Relaxed point defects in Zr3Sc2Sn5CoNi4 (C2)

Each is one defect in a periodic cell, named by the atoms that it adds and removes. Nearby atoms may have rearranged, and its site needn't be the most stable one. Unless it was free, the lattice is the bulk crystal's, which may come from another functional.

One Sc vacancy (Co4Ni16Sc7Sn20Zr12, net moment 6.8 μB), relaxed in r2SCAN:
59
Lattice="-6.8734 -6.1417 6.8541 6.8734 -6.1417 -6.8541 0.0098 24.5667 13.7172" pbc="T T T"
Zr 5.558 -0.005 -2.719
Sn 2.741 -6.137 -1.358
Sn 2.757 0.004 -1.371
Sc 2.762 -3.08 -1.337
Ni 4.83 1.482 -0.611
Zr 0.008 -6.136 0.042
Sn 0.013 -3.064 0.009
Ni 2.081 -1.468 0.737
Sn 4.133 3.138 1.343
Ni -0.658 -4.602 2.088
Ni -0.675 1.515 2.054
Zr 1.362 3.06 2.704
Zr 1.348 -3.056 2.771
Sn 1.333 -0.013 2.772
Sn 1.43 6.149 2.769
Co -3.428 -7.621 3.44
Co 3.446 7.729 3.427
Sn -1.438 -3.069 4.125
Zr -1.38 0.016 4.145
Sn -1.401 3.078 4.078
Sn 5.521 12.28 4.158
Ni 0.638 -1.572 4.817
Ni 0.703 4.556 4.783
Sc -4.183 -3.093 5.539
Sc 2.762 6.119 5.512
Sn 2.752 9.204 5.51
Sc 2.734 12.246 5.503
Ni -2.025 1.552 6.159
Zr -0.006 3.059 6.825
Sn 0.009 6.112 6.863
Zr 0.017 9.191 6.894
Sn 0.003 12.272 6.858
Ni 2.033 13.841 7.525
Ni -4.85 -1.537 7.564
Ni 2.032 7.669 7.571
Sc -2.728 0.012 8.196
Sn -2.745 3.093 8.239
Sc 4.149 15.338 8.195
Sn 4.131 18.402 8.23
Ni -0.717 4.645 8.912
Ni -0.65 10.734 8.92
Sn 1.436 9.242 9.634
Zr 1.346 12.314 9.575
Sn 1.404 15.377 9.599
Co -3.35 7.507 10.024
Co 3.42 16.912 10.304
Sn -1.404 12.292 10.947
Zr -1.321 9.214 10.952
Zr -1.355 15.38 11.005
Ni 0.662 13.822 11.646
Ni 0.677 19.971 11.686
Sn -4.096 9.193 12.325
Ni -2.003 10.718 12.989
Ni -2.027 16.901 13.029
Zr 0.003 12.311 13.699
Sn -0.014 15.36 13.727
Sc -2.735 15.335 15.059
Sn -2.749 18.437 15.086
Zr -5.53 12.334 16.455

One Zr vacancy (Co4Ni16Sc8Sn20Zr11, net moment 6.2 μB), relaxed in r2SCAN:
59
Lattice="-6.8734 -6.1417 6.8541 6.8734 -6.1417 -6.8541 0.0098 24.5667 13.7172" pbc="T T T"
Zr 5.54 0.001 -2.733
Sn 2.721 -6.113 -1.368
Sn 2.756 -0.001 -1.365
Sc 2.76 -3.079 -1.334
Ni 4.858 1.55 -0.71
Sn 0.001 -9.247 0.012
Sn 0.017 -3.108 -0.016
Zr 0.015 -0.025 0.018
Ni 2.034 -1.552 0.705
Sn 4.111 3.069 1.372
Ni -0.662 -4.618 2.053
Ni -0.681 1.486 2.088
Zr 1.361 -3.053 2.733
Zr 1.347 3.087 2.735
Sn 1.432 6.16 2.748
Sn 1.413 0.003 2.778
Co 3.456 7.713 3.439
Sn -1.364 -3.095 4.11
Zr -1.362 -0.013 4.137
Sn -1.4 3.069 4.102
Ni 0.654 -1.555 4.815
Ni 0.678 4.6 4.81
Sc -4.121 -3.075 5.507
Sc 2.753 6.112 5.529
Sn 2.746 9.186 5.512
Sc 2.744 12.263 5.536
Ni -2.018 1.522 6.144
Zr 0.016 3.073 6.845
Sn 0.008 6.147 6.893
Zr -0.018 9.224 6.882
Sn 0.014 12.283 6.864
Ni -4.848 -1.537 7.517
Ni 2.04 13.855 7.591
Ni 2.01 7.604 7.661
Sc -2.722 -0.03 8.198
Sn -2.724 3.077 8.242
Sc -2.749 6.143 8.188
Sc 4.158 15.348 8.216
Ni -0.564 4.657 8.944
Ni -0.65 10.733 8.93
Sn 1.411 9.189 9.631
Zr 1.358 12.299 9.599
Sn 1.37 15.379 9.603
Co -3.43 7.708 10.289
Sn -1.383 6.164 10.938
Zr -1.352 9.242 10.976
Sn -1.398 12.305 10.977
Zr -1.329 15.383 11.002
Ni 0.7 19.879 11.585
Ni 0.696 13.829 11.656
Sn -4.102 9.204 12.353
Ni -2.025 16.878 13.013
Ni -2.013 10.744 13.057
Zr -0.001 18.384 13.713
Sn -2.769 12.306 15.081
Sc -2.714 15.34 15.067
Sn -2.743 18.428 15.086
Co -5.59 12.357 16.435
Co -3.429 16.912 17.144

One Co vacancy (Co3Ni16Sc8Sn20Zr12, net moment 5.8 μB), relaxed in r2SCAN:
59
Lattice="-6.8734 -6.1417 6.8541 6.8734 -6.1417 -6.8541 0.0098 24.5667 13.7172" pbc="T T T"
Co 3.437 -7.645 -3.427
Sn 2.753 -6.115 -1.37
Sc 2.759 -3.015 -1.413
Sn 2.737 0.043 -1.327
Ni 4.849 1.521 -0.713
Zr 0.011 -6.16 0.006
Sn 0.016 -3.094 -0.003
Ni 2.029 -1.537 0.682
Sn 4.133 3.06 1.374
Ni -0.669 -4.632 2.069
Ni -0.674 1.531 2.064
Zr 1.339 -3.049 2.733
Zr 1.343 3.103 2.721
Sn 1.416 0.016 2.751
Sn 1.393 6.161 2.778
Co 3.442 7.707 3.432
Zr -1.435 -6.188 4.095
Sn -1.409 -3.086 4.097
Zr -1.33 0.006 4.134
Sn -1.352 3.042 4.123
Ni 0.671 -1.551 4.799
Ni 0.654 4.598 4.8
Sc -4.147 -3.074 5.524
Sc 2.744 6.115 5.531
Sn 2.774 9.202 5.503
Sc 2.73 12.251 5.53
Ni -2.024 1.546 6.149
Sn -0.001 6.139 6.832
Zr 0.005 9.213 6.84
Zr 0.005 3.071 6.877
Sn 0.011 12.28 6.885
Ni -4.848 -1.535 7.557
Ni 2.034 7.688 7.568
Ni 2.034 13.804 7.576
Sc -2.734 -0.026 8.186
Sn -2.764 3.06 8.214
Sc -2.72 6.109 8.187
Sc 4.157 15.351 8.193
Ni -0.661 4.591 8.918
Ni -0.644 10.74 8.918
Sn 1.362 9.183 9.594
Zr 1.445 12.237 9.622
Sn 1.419 15.339 9.62
Co -3.432 7.708 10.286
Sn -1.383 12.303 10.939
Sn -1.407 6.158 10.966
Zr -1.333 9.245 10.996
Zr -1.329 15.376 10.984
Ni 0.679 13.793 11.648
Ni 0.684 19.956 11.653
Sn -4.123 9.202 12.343
Ni -2.015 10.749 13.015
Ni -2.019 16.888 13.035
Zr -0.002 12.265 13.711
Sn -0.006 15.331 13.72
Sn -2.728 18.468 15.044
Sn -2.743 12.31 15.087
Sc -2.749 15.41 15.13
Zr -5.534 12.289 16.437

One Ni vacancy (Co4Ni15Sc8Sn20Zr12, net moment 7.3 μB), relaxed in r2SCAN:
59
Lattice="-6.8734 -6.1417 6.8541 6.8734 -6.1417 -6.8541 0.0098 24.5667 13.7172" pbc="T T T"
Zr 5.542 0.023 -2.726
Sn 2.755 -6.14 -1.372
Sn 2.748 0.004 -1.361
Sc 2.747 -3.087 -1.333
Ni 4.854 1.538 -0.698
Zr 0.001 -6.163 -0.001
Sn 0.037 -3.102 0.009
Ni 2.015 -1.52 0.703
Sn 4.13 3.068 1.381
Ni -0.655 1.51 2.041
Ni -0.666 -4.613 2.054
Zr 1.349 -3.052 2.745
Zr 1.335 3.09 2.71
Sn 1.412 0.014 2.751
Sn 1.418 6.153 2.76
Co -3.432 -7.639 3.427
Co 3.45 7.689 3.452
Sn -1.414 -3.061 4.095
Zr -1.325 0.011 4.14
Sn -1.41 3.078 4.098
Ni 0.67 -1.555 4.801
Ni 0.674 4.596 4.803
Sc -4.135 -3.084 5.515
Sc 2.763 6.088 5.541
Sn 2.758 9.196 5.492
Sc 2.739 12.24 5.524
Ni -2.023 1.533 6.158
Zr -0.015 3.069 6.873
Sn 0.005 6.134 6.858
Zr 0.005 9.204 6.86
Sn 0.005 12.275 6.863
Ni -4.847 -1.536 7.551
Ni 2.036 7.669 7.555
Ni 2.04 13.83 7.563
Sc 4.169 15.365 8.147
Sc -2.734 -0.023 8.182
Sn -2.758 3.07 8.231
Sc -2.733 6.129 8.198
Sn 4.105 18.487 8.303
Ni -0.667 4.594 8.921
Ni -0.656 10.72 8.931
Sn 1.417 9.224 9.623
Zr 1.359 12.305 9.583
Sn 1.427 15.366 9.617
Co -3.421 7.733 10.304
Co 3.456 16.926 10.26
Sn -1.387 12.324 10.926
Sn -1.41 6.176 10.962
Zr -1.33 15.39 10.987
Zr -1.334 9.287 11.052
Ni 0.678 13.797 11.666
Ni 0.667 19.955 11.652
Sn -4.19 9.156 12.322
Ni -2.016 16.892 13.015
Zr -0.031 12.236 13.693
Sn 0.013 15.325 13.708
Sc -2.719 15.364 15.041
Sn -2.74 18.445 15.087
Zr -5.546 12.299 16.451

One Sn vacancy (Co4Ni16Sc8Sn19Zr12, net moment 7.4 μB), relaxed in r2SCAN:
59
Lattice="-6.8734 -6.1417 6.8541 6.8734 -6.1417 -6.8541 0.0098 24.5667 13.7172" pbc="T T T"
Co 3.434 -7.654 -3.422
Zr 5.522 0.042 -2.693
Sn 2.767 -6.148 -1.371
Sc 2.728 -3.094 -1.319
Ni 4.874 1.494 -0.747
Zr 0.018 -6.171 0.02
Sn -0.001 -3.094 0.022
Ni 2.03 -1.542 0.709
Ni -0.663 -4.628 2.076
Ni -0.67 1.53 2.066
Zr 1.347 -3.052 2.739
Sn 1.415 0.024 2.735
Zr 1.281 3.106 2.75
Sn 1.418 6.157 2.788
Co 3.445 7.704 3.427
Sn -1.408 -3.037 4.106
Zr -1.335 0.02 4.122
Sn -1.435 3.083 4.11
Ni 0.686 -1.551 4.803
Ni 0.65 4.586 4.805
Sn -4.147 -6.146 5.49
Sc -4.146 -3.098 5.529
Sc 2.736 6.138 5.535
Sn 2.77 9.218 5.491
Sc 2.756 12.289 5.492
Ni -2.025 1.521 6.17
Sn 0 -0.021 6.837
Zr 0.036 9.197 6.85
Zr -0.001 3.054 6.861
Sn 0.018 6.124 6.884
Ni 2.027 13.813 7.544
Ni -4.923 -1.501 7.552
Ni 2.03 7.69 7.557
Sc -2.73 -0.048 8.19
Sn -2.75 3.048 8.228
Sc -2.726 6.076 8.179
Sc 4.146 15.326 8.2
Sn 4.125 18.423 8.239
Ni -0.662 4.582 8.913
Ni -0.61 10.742 8.938
Sn 1.429 9.197 9.627
Zr 1.312 12.28 9.575
Sn 1.425 15.353 9.617
Co -3.434 7.724 10.284
Sn -1.391 6.166 10.944
Zr -1.298 9.243 11.025
Sn -1.425 12.297 10.971
Zr -1.33 15.377 10.979
Ni 0.669 13.801 11.653
Ni 0.676 19.946 11.676
Sn -4.116 9.239 12.328
Ni -2.012 10.734 13.019
Ni -2.01 16.9 13.005
Sn 0 15.317 13.709
Zr 0.003 24.548 13.722
Sc -2.725 15.344 15.048
Sn -2.75 18.423 15.085
Zr -5.522 12.292 16.452
Co -3.438 16.933 17.148
